Relaxed structures: Fm-3m Al(111) on R-3 Te4O9(0001)

12 cells of Al(111) on 1 of Te4O9(0001), with [11-2] along [11-20]; the film is strained by −4.6% and −4.6% in the plane and +3.5% along its normal. The learned potential PET-MAD placed the film on the substrate, for up to three pairs of terminations. DFT then relaxed up to 6 Å on each side of the interface, with the rest of the substrate held and the rest of the film rigid, and the same atoms of each slab alone.

The interface (Al72O72Te32), relaxed in r2SCAN+rVV10:
176
Lattice="9.2981 0 0 -4.649 8.0524 0 0 0 46.08" pbc="T T F"
O 1.53 0.21 6.944
O 8.354 1.224 6.948
O 4.066 6.623 6.946
Te 3.478 0.423 7.221
Te 7.194 2.804 7.224
Te 3.279 4.831 7.222
O 1.523 5.611 7.348
O -0.548 3.93 7.352
O -0.976 6.564 7.351
O 5.541 0.715 7.737
O 2.498 2.897 7.732
O 5.911 4.444 7.737
Te 0.001 0.003 8.067
Te 0.001 5.372 8.558
O 3.242 0.77 9.081
O 7.009 2.426 9.085
O 3.695 4.864 9.081
O 0.484 1.473 9.271
O -3.614 6.903 9.269
O 3.138 7.741 9.275
Te 6.106 0.572 9.554
Te 2.091 2.484 9.551
Te 5.755 5.006 9.554
O 0.901 4.12 9.689
O -1.53 5.22 9.692
O 0.635 6.774 9.693
O 4.01 1.288 11.837
O 6.178 2.829 11.837
O 3.759 3.936 11.837
Te -1.124 3.078 12.004
Te 2.545 5.54 12.004
Te -1.421 7.487 12.004
O 1.516 0.257 12.209
O 8.317 1.185 12.209
O 4.113 6.611 12.209
O 0.93 3.285 12.507
O -2.269 5.605 12.507
O 1.339 7.215 12.507
Te 4.649 2.684 12.954
Te 0 0 13.391
O -1.339 3.522 13.838
O 2.269 5.132 13.838
O -0.93 7.451 13.838
O 5.63 1.499 14.135
O 3.132 2.427 14.135
O 5.185 4.126 14.135
Te 1.421 3.25 14.341
Te -2.545 5.197 14.341
Te 1.124 7.658 14.341
O 0.639 1.396 14.507
O -3.759 6.801 14.507
O 3.12 7.908 14.507
O -0.639 3.972 16.65
O 1.529 5.513 16.65
O -0.89 6.62 16.65
Te 2.545 0.172 16.816
Te 7.877 2.118 16.816
Te 3.525 5.762 16.816
O 4.113 1.242 17.022
O 6.165 2.941 17.022
O 3.668 3.869 17.022
O 7.029 0.236 17.32
O 1.339 1.847 17.32
O 5.579 5.969 17.32
Te 0 5.368 17.767
Te 4.649 2.684 18.203
O -0.93 2.083 18.65
O 3.31 6.206 18.65
O -2.38 7.816 18.65
O 0.981 4.183 18.948
O -1.517 5.111 18.948
O 0.536 6.81 18.948
Te 1.124 2.29 19.154
Te -3.228 5.934 19.154
Te 2.104 7.881 19.154
O 5.539 1.433 19.32
O 3.12 2.539 19.32
O 5.288 4.08 19.32
O 3.952 6.569 21.398
O -0.92 6.673 21.431
O 1.475 0.071 21.505
O 8.367 1.245 21.482
Te 3.487 0.499 21.622
Te 3.107 4.728 21.573
O -0.413 3.875 21.668
Te 7.253 2.842 21.752
O 1.548 5.731 22.069
O 2.15 2.941 22.213
O 5.482 0.503 22.383
Te 4.577 7.94 22.583
O -2.61 4.918 22.666
Te -0.225 5.441 22.816
O 3.975 4.484 23.233
O 3.166 0.768 23.475
O 7.089 2.52 23.575
Te 2.271 2.674 24.121
Te 5.515 0.792 24.304
O 0.764 1.515 24.407
O 0.949 4.154 24.371
Te 5.902 4.538 24.366
O 7.25 0.077 24.691
O 5.492 6.368 24.724
O 0.162 7.138 24.868
O -1.576 4.806 25.428
Al 0.129 4.158 25.973
Al 0.437 1.382 26.198
Al 7.418 -0.001 26.497
Al 5.064 6.668 26.469
Al 0.29 6.858 26.67
Al -1.962 5.366 27.191
Al 2.586 5.467 27.282
Al 2.562 0.064 27.399
Al 5.078 1.393 27.425
Al 7.579 2.542 27.438
Al 2.517 2.774 27.352
Al 4.965 4.076 27.408
Al 8.901 0.084 28.975
Al -0.398 5.42 29.492
Al 6.584 4.085 29.622
Al 1.923 6.796 29.587
Al 4.237 0.017 29.653
Al 1.894 1.37 29.696
Al 6.598 1.368 29.715
Al -0.375 2.723 29.731
Al 4.233 2.734 29.707
Al 1.9 4.09 29.668
Al 4.232 5.48 29.651
Al -2.776 6.754 29.677
Al 1.124 0.017 32.023
Al 5.773 0.017 32.023
Al 3.449 1.359 32.023
Al 8.098 1.359 32.023
Al 1.124 2.701 32.023
Al 5.773 2.701 32.023
Al -1.2 4.043 32.023
Al 3.449 4.043 32.023
Al 1.124 5.385 32.023
Al 5.773 5.385 32.023
Al -1.201 6.727 32.023
Al 3.449 6.727 32.023
Al 2.674 0.017 34.4
Al 7.323 0.017 34.4
Al 0.349 1.359 34.4
Al 4.998 1.359 34.4
Al 2.674 2.701 34.4
Al 7.323 2.701 34.4
Al 0.349 4.043 34.4
Al 4.998 4.043 34.4
Al -1.975 5.385 34.4
Al 2.674 5.385 34.4
Al 0.349 6.727 34.4
Al 4.998 6.727 34.4
Al 4.224 0.012 36.774
Al 8.873 0.012 36.774
Al 1.9 1.354 36.774
Al 6.549 1.354 36.774
Al -0.425 2.696 36.774
Al 4.224 2.696 36.774
Al 1.9 4.038 36.774
Al 6.549 4.038 36.774
Al -0.425 5.38 36.774
Al 4.224 5.38 36.774
Al -2.749 6.722 36.774
Al 1.9 6.722 36.774
Al 1.125 0.016 39.148
Al 5.774 0.016 39.148
Al 3.45 1.358 39.148
Al 8.099 1.358 39.148
Al 1.125 2.7 39.148
Al 5.774 2.7 39.148
Al -1.199 4.042 39.148
Al 3.45 4.042 39.148
Al 1.125 5.384 39.148
Al 5.774 5.384 39.148
Al -1.199 6.726 39.148
Al 3.45 6.726 39.148

The strained slab of Fm-3m Al(111) alone (Al72), relaxed in r2SCAN+rVV10:
72
Lattice="9.2981 0 0 -4.649 8.0524 0 0 0 25.6" pbc="T T F"
Al 2.69 0.076 6.86
Al 7.339 0.076 6.859
Al 0.365 1.418 6.86
Al 5.014 1.418 6.86
Al 2.689 2.76 6.86
Al 7.338 2.76 6.859
Al 0.365 4.102 6.859
Al 5.014 4.102 6.859
Al -1.959 5.444 6.859
Al 2.69 5.445 6.859
Al 0.365 6.787 6.859
Al 5.015 6.787 6.859
Al 4.248 0.074 9.239
Al 8.897 0.075 9.238
Al 1.923 1.417 9.238
Al 6.572 1.417 9.238
Al -0.401 2.759 9.238
Al 4.248 2.759 9.238
Al 1.923 4.101 9.238
Al 6.572 4.101 9.238
Al -0.401 5.443 9.238
Al 4.248 5.443 9.238
Al -2.726 6.785 9.238
Al 1.923 6.785 9.238
Al 1.146 0.076 11.615
Al 5.795 0.076 11.615
Al 3.47 1.418 11.615
Al 8.119 1.418 11.615
Al 1.146 2.76 11.615
Al 5.795 2.76 11.615
Al -1.179 4.103 11.615
Al 3.47 4.103 11.615
Al 1.146 5.445 11.615
Al 5.795 5.445 11.615
Al -1.179 6.787 11.615
Al 3.47 6.787 11.615
Al 2.696 0.076 13.993
Al 7.345 0.076 13.993
Al 0.371 1.418 13.993
Al 5.02 1.418 13.993
Al 2.696 2.76 13.993
Al 7.345 2.76 13.993
Al 0.371 4.103 13.993
Al 5.02 4.103 13.993
Al -1.954 5.445 13.993
Al 2.696 5.445 13.993
Al 0.371 6.787 13.993
Al 5.02 6.787 13.993
Al 4.246 0.071 16.367
Al 8.895 0.071 16.367
Al 1.922 1.413 16.367
Al 6.571 1.413 16.367
Al -0.403 2.755 16.367
Al 4.246 2.755 16.367
Al 1.922 4.097 16.367
Al 6.571 4.097 16.367
Al -0.403 5.439 16.367
Al 4.246 5.439 16.367
Al -2.727 6.781 16.367
Al 1.922 6.781 16.367
Al 1.147 0.075 18.741
Al 5.796 0.075 18.741
Al 3.472 1.417 18.741
Al 8.121 1.417 18.741
Al 1.147 2.759 18.741
Al 5.796 2.759 18.741
Al -1.177 4.101 18.741
Al 3.472 4.101 18.741
Al 1.147 5.443 18.741
Al 5.796 5.443 18.741
Al -1.177 6.785 18.741
Al 3.472 6.785 18.741
